Relaxed structures from a DFT study of the reaction O-H* + O-Ti(OiPr)3* → (O)2Ti(OiPr)2* + iPrOH (later ligand exchange; following O-H* + Ti(OiPr)4 → O-Ti(OiPr)3* + iPrOH; the grafted Ti is bonded to one O and one OH of the surface) on amorphous InGaZnO4 with 6.9 OH per nm²

They can include metastable forms and reference structures, such as a clean host or a free molecule. Learned potentials proposed many of the starting structures, and made any amorphous part.

A slab (C6Ga12H26In12O57TiZn12), relaxed in r2SCAN+rVV10 with the first 49 atoms held:
126
Lattice="10.829 0 0 0.3179 10.7511 0 0 0 30" pbc="T T F"
H 6.159 1.301 6.038
H 9.985 6.903 6
O 6.706 1.677 6.732
H 1.832 8.44 6.737
O 10.09 6.826 6.95
O 8.868 9.608 7.05
H 6.772 5.285 7.134
O 2.513 8.651 7.381
H 3.297 10.146 7.561
Zn 3.717 7.121 7.902
Zn 6.086 3.032 8.03
O 6.423 4.947 7.963
O 2.601 5.678 8.016
In 7.698 0.346 8.124
Zn 0.766 6.134 8.088
Ga 9.493 8.29 8.071
O 3.888 10.652 8.162
O 5.386 7.717 8.442
O 4.489 2.702 9.114
O 0.259 7.92 9.051
O 1.716 3.176 9.243
Zn 1.709 9.127 9.236
Ga 4.83 9.322 9.173
O 7.258 2.042 9.269
In 2.622 1.39 9.402
H 9.552 5.044 9.396
O 10.501 5.272 9.447
O 8.415 7.617 9.45
O 6.345 10.305 9.376
In 3.377 4.463 9.578
In 6.727 6.307 9.645
O 9.246 10.39 9.787
O 0.994 0.127 9.881
O 3.435 8.628 10.243
In 5.629 1.426 10.6
O 8.09 4.944 10.619
O 4.987 5.459 10.582
Ga 10.218 0.599 10.681
O 9.913 2.411 10.734
Zn 8.079 2.971 10.749
In 10.23 7.105 10.838
In 7.68 9.351 10.783
In 0.573 3.853 10.89
O 3.678 0.929 11.12
O 2.184 5.177 11.183
Zn 4.381 7.154 11.381
O 6.286 7.765 11.385
O 6.467 2.804 11.964
Zn 2.419 8.978 11.968
O 0.57 8.5 11.881
O 6.577 0.075 11.965
O 1.543 2.362 12.121
O 10.395 5.53 12.213
Zn 5.667 4.578 12.296
Ga 8.674 4.971 12.436
O 8.776 8.322 12.413
O 9.967 0.343 12.519
Ga 2.895 1.185 12.864
O 3.297 7.311 12.901
Ga 7.136 7.546 13.096
Ga 10.28 9.337 13.076
O 8.902 3.287 13.2
O 7.179 5.714 13.215
In 2.298 5.429 13.277
O 3.058 10.104 13.325
In 10.755 2.172 13.438
In 6.536 1.274 13.581
O 4.255 4.603 13.666
O 4.447 1.648 13.878
O 6.006 8.503 14.197
Zn 4.098 8.601 14.152
O 1.633 1.327 14.458
O 0.95 4.06 14.528
Ga 4.712 3.232 14.77
O 1.311 6.577 14.828
O 10.836 9.623 14.812
O 7.52 0.045 14.963
O 6.586 2.933 15.028
Ga 8.39 3.327 15.002
H 1.845 7.303 15.236
Zn 1.922 10.287 15.204
O 8.415 7.873 15.267
O 9.759 2.119 15.454
Ga 7.133 9.203 15.487
O 9.088 4.905 15.562
Zn 9.282 0.31 15.734
Ga 0.185 5.342 15.74
O 2.871 8.64 15.695
In 1.46 2.552 16.092
Zn 10.308 8.396 16.183
O 3.581 3.167 16.267
Ga 8.456 6.409 16.418
H 3.309 8.484 16.554
H 3.693 3.88 16.906
O 10.263 6.673 16.924
O 1.375 0.667 17.014
O 0.892 4.254 17.206
H 2.831 6.09 17.213
O 6.443 9.179 17.16
O 9.902 9.98 17.328
O 7.047 6.353 17.518
H 0.625 0.411 17.566
O 4.222 7.451 17.802
H 0.32 4.243 17.978
H 9.185 9.896 17.964
Ti 6.023 7.732 18.106
C 3.257 6.473 18.153
H 4.756 4.912 18.345
H 1.721 7.969 18.406
C 3.913 5.326 18.909
C 2.151 7.13 18.958
H 3.192 4.532 19.116
H 1.346 6.423 19.166
H 7.462 10.459 19.273
H 4.969 10.352 19.663
H 4.308 5.683 19.864
H 2.553 7.507 19.901
O 6.372 8.056 19.855
H 8.564 9.459 20.262
C 7.648 10.054 20.272
C 6.467 9.193 20.695
C 5.16 9.971 20.669
H 7.469 0.138 20.961
H 4.329 9.327 20.959
H 4.882 0.067 21.357
H 6.644 8.816 21.711

A slab (C6Ga12H26In12O57TiZn12), relaxed in r2SCAN+rVV10 with the first 49 atoms held:
126
Lattice="10.829 0 0 0.3179 10.7511 0 0 0 30" pbc="T T F"
H 6.159 1.301 6.038
H 9.985 6.903 6
O 6.706 1.677 6.732
H 1.832 8.44 6.737
O 10.09 6.826 6.95
O 8.868 9.608 7.05
H 6.772 5.285 7.134
O 2.513 8.651 7.381
H 3.297 10.146 7.561
Zn 3.717 7.121 7.902
Zn 6.086 3.032 8.03
O 6.423 4.947 7.963
O 2.601 5.678 8.016
In 7.698 0.346 8.124
Zn 0.766 6.134 8.088
Ga 9.493 8.29 8.071
O 3.888 10.652 8.162
O 5.386 7.717 8.442
O 4.489 2.702 9.114
O 0.259 7.92 9.051
O 1.716 3.176 9.243
Zn 1.709 9.127 9.236
Ga 4.83 9.322 9.173
O 7.258 2.042 9.269
In 2.622 1.39 9.402
H 9.552 5.044 9.396
O 10.501 5.272 9.447
O 8.415 7.617 9.45
O 6.345 10.305 9.376
In 3.377 4.463 9.578
In 6.727 6.307 9.645
O 9.246 10.39 9.787
O 0.994 0.127 9.881
O 3.435 8.628 10.243
In 5.629 1.426 10.6
O 8.09 4.944 10.619
O 4.987 5.459 10.582
Ga 10.218 0.599 10.681
O 9.913 2.411 10.734
Zn 8.079 2.971 10.749
In 10.23 7.105 10.838
In 7.68 9.351 10.783
In 0.573 3.853 10.89
O 3.678 0.929 11.12
O 2.184 5.177 11.183
Zn 4.381 7.154 11.381
O 6.286 7.765 11.385
O 6.467 2.804 11.964
Zn 2.419 8.978 11.968
O 0.573 8.497 11.881
O 6.572 0.073 11.966
O 1.544 2.363 12.119
O 10.395 5.531 12.214
Zn 5.671 4.581 12.295
Ga 8.673 4.973 12.437
O 8.778 8.324 12.403
O 9.969 0.342 12.519
Ga 2.892 1.186 12.862
O 3.295 7.312 12.901
Ga 7.143 7.554 13.11
Ga 10.279 9.334 13.071
O 8.899 3.281 13.184
O 7.178 5.717 13.213
In 2.298 5.432 13.276
O 3.05 10.106 13.325
In 10.754 2.173 13.432
In 6.522 1.268 13.58
O 4.252 4.603 13.662
O 4.439 1.653 13.88
O 5.994 8.515 14.202
Zn 4.09 8.604 14.151
O 1.629 1.33 14.457
O 0.952 4.061 14.524
Ga 4.711 3.238 14.77
O 1.305 6.582 14.831
O 10.829 9.618 14.81
O 7.504 0.046 14.968
O 6.58 2.93 15.026
Ga 8.383 3.317 14.984
H 1.837 7.305 15.243
O 8.396 7.859 15.201
Zn 1.91 10.289 15.198
O 9.752 2.118 15.444
O 9.091 4.899 15.518
Ga 7.129 9.2 15.494
Zn 9.276 0.313 15.724
Ga 0.174 5.344 15.729
O 2.867 8.65 15.699
In 1.461 2.56 16.087
Zn 10.282 8.393 16.172
O 3.579 3.179 16.269
Ga 8.424 6.395 16.35
H 3.305 8.511 16.559
H 3.691 3.897 16.904
O 10.219 6.67 16.906
O 1.35 0.675 17.003
O 0.883 4.266 17.198
H 2.803 6.144 17.245
O 6.554 9.131 17.21
O 9.837 9.966 17.315
O 6.979 6.299 17.401
H 0.623 0.433 17.59
O 4.212 7.483 17.849
H 9.066 9.877 17.884
H 0.318 4.258 17.976
Ti 6.03 7.675 18.104
C 3.203 6.544 18.189
H 1.73 8.114 18.349
H 4.642 4.945 18.487
C 2.087 7.26 18.929
C 3.792 5.403 19.004
H 1.238 6.594 19.095
H 3.039 4.637 19.2
H 9.091 7.98 19.157
H 7.702 10.161 19.608
H 2.454 7.626 19.891
O 6.461 7.84 19.854
H 4.159 5.777 19.964
H 8.753 6.562 20.153
C 8.842 7.649 20.171
C 7.545 8.283 20.649
C 7.597 9.801 20.635
H 9.673 7.923 20.825
H 6.674 10.219 21.037
H 8.437 10.171 21.226
H 7.344 7.942 21.674
